Relaxed structures from a DFT study of interstitial Cu at the Lomer edge dislocation in Si (Fd-3m)

They can include metastable forms and reference structures, such as a clean host or a free molecule. Learned potentials proposed many of the starting structures, and made any amorphous part.

The defect in the dipole's cell (CuSi560, charge -3), relaxed in r2SCAN:
561
Lattice="19.118 -19.3038 -1.9265 19.1181 19.3038 1.9234 0 0 15.3992" pbc="T T T"
Si 19.204 -17.245 -0.001
Si 21.221 -15.864 -0.002
Si 17.395 -15.837 0
Si 15.896 -11.682 -0.001
Si 19.637 -11.736 -0.001
Si 23.481 -11.729 -0.002
Si 12.125 -11.559 -0.001
Si 25.46 -10.363 -0.002
Si 10.192 -10.294 -0.001
Si 14.051 -10.295 -0.001
Si 17.787 -10.319 -0.001
Si 21.563 -10.343 -0.002
Si 8.28 -6.47 -0.001
Si 12.126 -6.467 -0.001
Si 15.839 -6.304 -0.001
Si 19.546 -6.191 -0.001
Si 23.406 -6.164 -0.001
Si 31.28 -6.056 -0.001
Si 27.359 -6.044 -0.001
Si 10.202 -5.236 -0.001
Si 6.495 -5.021 -0.001
Si 13.91 -5.016 -0.001
Si 17.596 -4.814 -0.001
Si 21.412 -4.805 -0.001
Si 25.301 -4.743 0
Si 33.335 -4.738 -0.001
Si 29.333 -4.604 -0.001
Cu 28.771 -1.372 0
Si 9.014 -1.241 -0.002
Si 11.397 -1.237 -0.001
Si 5.419 -0.761 0
Si 14.986 -0.758 -0.001
Si 1.547 -0.706 0
Si 18.838 -0.702 -0.001
Si 22.675 -0.675 0
Si 35.914 -0.665 -0.002
Si 26.505 -0.526 0
Si 31.981 -0.549 -0.001
Si 29.326 -3.055 1.849
Si 18.852 -18.59 1.924
Si 17.586 -14.482 1.925
Si 21.403 -14.492 1.923
Si 19.538 -13.103 1.924
Si 23.406 -13.132 1.923
Si 15.824 -12.998 1.923
Si 10.198 -9.011 1.924
Si 14.056 -9.008 1.923
Si 17.792 -8.98 1.924
Si 21.565 -8.952 1.924
Si 25.458 -8.93 1.925
Si 29.313 -8.922 1.924
Si 8.264 -7.747 1.924
Si 12.131 -7.745 1.924
Si 15.901 -7.62 1.924
Si 19.64 -7.559 1.924
Si 23.482 -7.563 1.924
Si 27.382 -7.477 1.925
Si 10.205 -3.988 1.924
Si 6.592 -3.718 1.924
Si 13.822 -3.712 1.924
Si 17.407 -3.456 1.924
Si 21.219 -3.436 1.924
Si 25.148 -3.347 1.92
Si 33.475 -3.341 1.927
Si 8.515 -2.475 1.923
Si 11.895 -2.473 1.924
Si 4.992 -2.096 1.925
Si 15.422 -2.089 1.923
Si 19.211 -2.04 1.926
Si 23.058 -2.017 1.917
Si 35.575 -2.019 1.92
Si 27.023 -1.879 1.925
Si 31.584 -1.892 1.923
Si 7.951 1.9 1.923
Si 12.457 1.901 1.923
Si 3.947 2.026 1.924
Si 16.443 2.028 1.923
Si 20.286 2.053 1.926
Si 24.051 2.123 1.941
Si 34.531 2.106 1.922
Si 27.61 2.454 1.929
Si 30.986 2.459 1.923
Si 10.206 3.118 1.923
Si 6.054 3.347 1.923
Si 14.347 3.354 1.923
Si 18.282 3.446 1.925
Si 22.079 3.48 1.929
Si 25.687 3.708 1.923
Si 32.912 3.708 1.92
Si 29.297 3.975 1.918
Si 8.264 7.49 1.924
Si 12.128 7.491 1.924
Si 16.027 7.576 1.924
Si 19.864 7.571 1.924
Si 23.606 7.621 1.923
Si 27.377 7.744 1.923
Si 10.2 8.935 1.924
Si 14.055 8.942 1.924
Si 17.944 8.965 1.925
Si 21.717 8.985 1.923
Si 25.452 9.008 1.923
Si 23.684 12.996 1.923
Si 16.107 13.142 1.925
Si 19.976 13.112 1.925
Si 18.111 14.5 1.925
Si 21.93 14.49 1.924
Si 19.204 -17.245 3.849
Si 21.221 -15.864 3.847
Si 17.394 -15.838 3.85
Si 15.896 -11.682 3.848
Si 19.638 -11.735 3.848
Si 23.48 -11.729 3.848
Si 12.125 -11.561 3.847
Si 25.46 -10.365 3.849
Si 10.193 -10.294 3.849
Si 14.05 -10.296 3.848
Si 17.787 -10.319 3.848
Si 21.563 -10.343 3.848
Si 8.279 -6.47 3.849
Si 12.125 -6.468 3.849
Si 15.838 -6.305 3.849
Si 19.544 -6.192 3.849
Si 23.405 -6.162 3.848
Si 27.355 -6.023 3.845
Si 31.266 -6.026 3.847
Si 10.202 -5.236 3.849
Si 6.495 -5.021 3.849
Si 13.909 -5.017 3.849
Si 17.595 -4.814 3.849
Si 21.408 -4.804 3.849
Si 25.299 -4.741 3.846
Si 33.332 -4.738 3.849
Si 29.312 -4.546 3.821
Si 9.015 -1.24 3.848
Si 11.398 -1.237 3.849
Si 5.418 -0.762 3.85
Si 14.989 -0.758 3.848
Si 18.845 -0.702 3.85
Si 22.709 -0.668 3.846
Si 35.906 -0.665 3.847
Si 26.63 -0.541 3.849
Si 31.969 -0.546 3.848
Si 7.555 0.549 3.849
Si 12.858 0.551 3.848
Si 3.61 0.673 3.849
Si 16.795 0.678 3.848
Si 20.66 0.71 3.848
Si 34.101 0.775 3.848
Si 10.2 4.579 3.849
Si 6.181 4.746 3.848
Si 14.213 4.748 3.849
Si 18.096 4.813 3.849
Si 25.599 5.015 3.847
Si 33.012 5.016 3.844
Si 29.305 5.228 3.843
Si 8.242 6.044 3.849
Si 12.159 6.045 3.849
Si 23.669 6.305 3.848
Si 27.384 6.465 3.847
Si 31.227 6.465 3.845
Si 21.721 10.322 3.848
Si 25.457 10.294 3.848
Si 17.946 10.355 3.85
Si 19.875 11.744 3.849
Si 23.612 11.682 3.848
Si 22.123 15.847 3.849
Si 18.298 15.872 3.85
Si 20.314 17.253 3.849
Si 1.545 -0.706 3.851
Si 24.505 0.78 3.852
Si 28.111 1.229 3.855
Si 30.495 1.231 3.852
Si 21.9 4.828 3.855
Si 16.104 6.176 3.85
Si 19.956 6.208 3.852
Si 14.053 10.371 3.855
Si 16.03 11.741 3.85
Si 12.135 11.82 3.856
Si 18.851 -18.59 5.774
Si 17.587 -14.48 5.773
Si 21.403 -14.492 5.773
Si 19.539 -13.102 5.773
Si 23.406 -13.132 5.773
Si 15.826 -12.995 5.774
Si 10.198 -9.012 5.774
Si 14.055 -9.01 5.774
Si 17.792 -8.981 5.774
Si 21.565 -8.951 5.773
Si 25.459 -8.928 5.772
Si 29.312 -8.918 5.772
Si 8.264 -7.748 5.774
Si 12.131 -7.746 5.774
Si 15.9 -7.621 5.774
Si 19.639 -7.56 5.774
Si 23.481 -7.561 5.772
Si 27.382 -7.468 5.769
Si 10.205 -3.988 5.774
Si 6.591 -3.718 5.774
Si 13.822 -3.712 5.774
Si 17.408 -3.457 5.774
Si 21.221 -3.436 5.774
Si 25.159 -3.347 5.771
Si 33.458 -3.338 5.773
Si 29.303 -3.108 5.768
Si 8.514 -2.475 5.773
Si 11.895 -2.473 5.774
Si 4.991 -2.096 5.774
Si 15.423 -2.089 5.773
Si 19.212 -2.041 5.774
Si 23.06 -2.016 5.773
Si 35.566 -2.018 5.773
Si 27.048 -1.893 5.769
Si 31.561 -1.894 5.772
Si 7.951 1.9 5.774
Si 12.458 1.901 5.773
Si 3.947 2.027 5.774
Si 16.445 2.028 5.773
Si 20.292 2.051 5.772
Si 24.072 2.103 5.777
Si 34.527 2.105 5.773
Si 27.612 2.473 5.774
Si 30.995 2.473 5.773
Si 10.207 3.117 5.773
Si 6.054 3.347 5.773
Si 14.349 3.355 5.774
Si 18.286 3.444 5.773
Si 22.092 3.47 5.778
Si 25.685 3.713 5.773
Si 32.919 3.718 5.772
Si 29.303 3.986 5.772
Si 8.264 7.49 5.775
Si 12.128 7.491 5.775
Si 16.028 7.575 5.776
Si 19.862 7.574 5.775
Si 23.607 7.621 5.773
Si 27.378 7.743 5.772
Si 10.2 8.935 5.775
Si 14.057 8.939 5.778
Si 17.943 8.967 5.775
Si 21.717 8.985 5.773
Si 25.453 9.007 5.772
Si 23.684 12.996 5.773
Si 16.105 13.142 5.776
Si 19.975 13.112 5.775
Si 18.11 14.501 5.774
Si 21.929 14.489 5.774
Si 19.204 -17.246 7.699
Si 21.221 -15.864 7.697
Si 17.394 -15.838 7.696
Si 15.896 -11.682 7.7
Si 19.638 -11.735 7.698
Si 23.481 -11.728 7.697
Si 12.125 -11.561 7.701
Si 25.461 -10.363 7.698
Si 10.193 -10.294 7.7
Si 14.05 -10.296 7.7
Si 17.787 -10.319 7.699
Si 21.563 -10.343 7.698
Si 8.279 -6.47 7.699
Si 12.125 -6.468 7.698
Si 15.838 -6.305 7.699
Si 19.544 -6.192 7.699
Si 23.403 -6.162 7.699
Si 27.351 -6.028 7.699
Si 31.266 -6.029 7.699
Si 10.201 -5.236 7.698
Si 6.494 -5.021 7.699
Si 13.909 -5.017 7.698
Si 17.595 -4.814 7.699
Si 21.409 -4.805 7.699
Si 25.296 -4.739 7.699
Si 33.33 -4.735 7.699
Si 29.31 -4.565 7.699
Si 9.014 -1.24 7.698
Si 11.398 -1.237 7.698
Si 5.417 -0.762 7.699
Si 14.989 -0.758 7.698
Si 1.544 -0.706 7.7
Si 18.845 -0.701 7.699
Si 22.708 -0.668 7.699
Si 35.904 -0.665 7.698
Si 26.643 -0.546 7.699
Si 31.959 -0.544 7.699
Si 7.555 0.548 7.698
Si 12.859 0.551 7.698
Si 3.609 0.672 7.699
Si 16.795 0.678 7.697
Si 20.659 0.711 7.698
Si 24.513 0.769 7.699
Si 34.097 0.77 7.697
Si 28.11 1.237 7.698
Si 30.494 1.24 7.699
Si 10.2 4.579 7.699
Si 6.181 4.746 7.698
Si 14.213 4.749 7.699
Si 18.098 4.811 7.698
Si 21.901 4.827 7.698
Si 25.598 5.018 7.698
Si 33.014 5.021 7.698
Si 29.307 5.234 7.698
Si 8.243 6.044 7.699
Si 12.16 6.046 7.699
Si 16.107 6.172 7.699
Si 19.957 6.207 7.698
Si 23.668 6.307 7.698
Si 27.383 6.467 7.698
Si 31.229 6.469 7.698
Si 21.72 10.322 7.698
Si 25.457 10.293 7.698
Si 14.049 10.374 7.701
Si 17.944 10.356 7.7
Si 16.029 11.741 7.7
Si 19.874 11.744 7.699
Si 23.613 11.681 7.698
Si 12.131 11.831 7.697
Si 22.12 15.847 7.699
Si 18.291 15.872 7.7
Si 20.31 17.253 7.698
Si 18.852 -18.59 9.623
Si 17.586 -14.482 9.622
Si 21.403 -14.492 9.622
Si 19.538 -13.103 9.622
Si 23.405 -13.132 9.621
Si 15.824 -12.998 9.626
Si 10.197 -9.011 9.624
Si 14.056 -9.008 9.624
Si 17.792 -8.98 9.624
Si 21.564 -8.952 9.623
Si 25.459 -8.928 9.624
Si 29.312 -8.918 9.624
Si 8.264 -7.747 9.624
Si 12.131 -7.745 9.624
Si 15.901 -7.62 9.624
Si 19.64 -7.559 9.624
Si 23.481 -7.561 9.625
Si 27.382 -7.467 9.628
Si 10.205 -3.988 9.623
Si 6.59 -3.718 9.623
Si 13.822 -3.711 9.623
Si 17.408 -3.456 9.624
Si 21.221 -3.436 9.625
Si 25.159 -3.347 9.627
Si 33.458 -3.338 9.625
Si 29.302 -3.107 9.631
Si 8.514 -2.475 9.623
Si 11.894 -2.473 9.623
Si 4.991 -2.096 9.624
Si 15.423 -2.089 9.623
Si 19.212 -2.04 9.623
Si 23.059 -2.015 9.625
Si 35.566 -2.018 9.623
Si 27.047 -1.892 9.629
Si 31.56 -1.894 9.626
Si 7.951 1.9 9.623
Si 12.458 1.901 9.623
Si 3.947 2.026 9.623
Si 16.445 2.029 9.622
Si 20.292 2.05 9.623
Si 24.071 2.104 9.62
Si 34.527 2.105 9.621
Si 27.612 2.473 9.622
Si 30.994 2.473 9.625
Si 10.207 3.116 9.623
Si 6.054 3.346 9.623
Si 14.349 3.355 9.622
Si 18.287 3.443 9.622
Si 22.092 3.471 9.618
Si 25.684 3.713 9.623
Si 32.919 3.718 9.624
Si 29.303 3.986 9.624
Si 8.265 7.492 9.623
Si 12.128 7.493 9.623
Si 16.028 7.574 9.623
Si 19.862 7.573 9.621
Si 23.607 7.621 9.623
Si 27.378 7.743 9.624
Si 10.2 8.939 9.624
Si 14.057 8.939 9.623
Si 17.943 8.965 9.623
Si 21.716 8.984 9.623
Si 25.453 9.007 9.623
Si 23.683 12.996 9.622
Si 16.103 13.143 9.625
Si 19.973 13.112 9.624
Si 18.108 14.501 9.624
Si 21.928 14.489 9.623
Si 19.204 -17.245 11.548
Si 21.221 -15.864 11.546
Si 17.395 -15.837 11.546
Si 15.896 -11.682 11.55
Si 19.637 -11.736 11.548
Si 23.48 -11.73 11.547
Si 12.125 -11.56 11.55
Si 25.459 -10.365 11.546
Si 10.193 -10.294 11.549
Si 14.051 -10.295 11.549
Si 17.787 -10.319 11.549
Si 21.562 -10.343 11.548
Si 8.279 -6.47 11.549
Si 12.125 -6.467 11.548
Si 15.838 -6.304 11.549
Si 19.544 -6.192 11.549
Si 23.404 -6.161 11.55
Si 10.201 -5.236 11.548
Si 6.495 -5.021 11.548
Si 13.909 -5.016 11.548
Si 17.595 -4.814 11.549
Si 21.408 -4.804 11.55
Si 33.332 -4.739 11.549
Si 9.014 -1.24 11.547
Si 11.398 -1.237 11.548
Si 5.418 -0.762 11.549
Si 14.989 -0.758 11.548
Si 1.545 -0.706 11.549
Si 18.844 -0.701 11.548
Si 35.905 -0.665 11.549
Si 26.628 -0.539 11.549
Si 31.969 -0.546 11.548
Si 7.555 0.548 11.548
Si 12.859 0.551 11.547
Si 3.61 0.673 11.548
Si 16.794 0.679 11.546
Si 20.659 0.711 11.548
Si 24.504 0.781 11.544
Si 34.101 0.775 11.546
Si 28.111 1.229 11.541
Si 30.495 1.231 11.545
Si 10.2 4.579 11.547
Si 6.181 4.746 11.547
Si 14.213 4.749 11.547
Si 18.096 4.812 11.546
Si 21.899 4.829 11.541
Si 25.599 5.016 11.549
Si 8.242 6.044 11.547
Si 12.16 6.046 11.547
Si 16.106 6.173 11.546
Si 19.956 6.207 11.544
Si 23.668 6.305 11.548
Si 27.384 6.465 11.549
Si 21.72 10.322 11.548
Si 25.457 10.294 11.548
Si 14.049 10.373 11.547
Si 17.945 10.354 11.548
Si 16.029 11.74 11.549
Si 19.874 11.743 11.548
Si 23.612 11.682 11.547
Si 22.12 15.847 11.549
Si 18.291 15.872 11.55
Si 20.309 17.253 11.548
Si 27.355 -6.022 11.553
Si 31.265 -6.025 11.551
Si 25.298 -4.74 11.552
Si 29.311 -4.544 11.578
Si 22.708 -0.667 11.553
Si 33.012 5.016 11.552
Si 29.305 5.228 11.553
Si 31.226 6.465 11.55
Si 12.131 11.831 11.553
Si 18.855 -18.589 13.473
Si 17.585 -14.483 13.473
Si 21.403 -14.492 13.472
Si 19.538 -13.103 13.473
Si 23.406 -13.132 13.472
Si 15.823 -12.998 13.474
Si 10.198 -9.011 13.474
Si 14.056 -9.008 13.473
Si 17.792 -8.98 13.474
Si 21.564 -8.952 13.473
Si 25.457 -8.93 13.471
Si 29.313 -8.922 13.472
Si 8.264 -7.747 13.474
Si 12.131 -7.745 13.473
Si 15.901 -7.619 13.473
Si 19.64 -7.559 13.474
Si 23.482 -7.563 13.473
Si 27.381 -7.477 13.472
Si 10.205 -3.988 13.473
Si 6.591 -3.718 13.473
Si 13.822 -3.711 13.473
Si 17.407 -3.456 13.474
Si 21.218 -3.435 13.474
Si 25.147 -3.348 13.479
Si 33.475 -3.34 13.471
Si 8.515 -2.475 13.472
Si 11.895 -2.473 13.473
Si 4.992 -2.096 13.474
Si 15.422 -2.089 13.473
Si 19.21 -2.04 13.471
Si 23.057 -2.016 13.481
Si 35.574 -2.019 13.476
Si 27.02 -1.878 13.472
Si 31.585 -1.891 13.473
Si 7.951 1.9 13.473
Si 12.457 1.901 13.472
Si 3.947 2.026 13.473
Si 16.443 2.028 13.471
Si 20.286 2.053 13.471
Si 24.05 2.123 13.456
Si 34.531 2.106 13.472
Si 27.609 2.455 13.467
Si 30.986 2.459 13.474
Si 10.206 3.117 13.472
Si 6.054 3.347 13.472
Si 14.347 3.354 13.471
Si 18.282 3.445 13.47
Si 22.078 3.481 13.466
Si 25.686 3.708 13.474
Si 32.912 3.708 13.476
Si 29.297 3.975 13.479
Si 8.264 7.49 13.472
Si 12.129 7.491 13.472
Si 16.029 7.574 13.471
Si 19.864 7.571 13.471
Si 23.606 7.62 13.473
Si 27.377 7.744 13.473
Si 10.2 8.935 13.473
Si 14.057 8.938 13.47
Si 17.944 8.965 13.472
Si 21.716 8.984 13.473
Si 25.452 9.007 13.473
Si 23.683 12.996 13.472
Si 16.105 13.141 13.474
Si 19.975 13.112 13.473
Si 18.11 14.501 13.474
Si 21.929 14.489 13.473
Si 29.326 -3.052 13.551
Si 7.556 0.549 15.398
Si 12.856 0.552 15.397
Si 3.611 0.672 15.398
Si 16.79 0.678 15.396
Si 20.646 0.717 15.398
Si 24.42 0.827 15.398
Si 34.113 0.777 15.397
Si 28.086 1.202 15.398
Si 30.488 1.205 15.398
Si 10.2 4.579 15.397
Si 6.181 4.746 15.398
Si 14.213 4.748 15.397
Si 18.097 4.811 15.397
Si 21.901 4.827 15.397
Si 25.599 5.014 15.398
Si 33.011 5.016 15.398
Si 29.304 5.231 15.398
Si 8.242 6.043 15.398
Si 12.159 6.045 15.397
Si 16.105 6.174 15.397
Si 19.957 6.207 15.397
Si 23.669 6.304 15.398
Si 27.382 6.466 15.398
Si 31.227 6.466 15.397
Si 21.72 10.322 15.397
Si 25.457 10.294 15.397
Si 14.053 10.371 15.394
Si 17.947 10.354 15.398
Si 16.03 11.74 15.399
Si 19.875 11.744 15.398
Si 23.612 11.682 15.397
Si 12.134 11.82 15.394
Si 22.123 15.847 15.398
Si 18.297 15.872 15.4
Si 20.313 17.253 15.397
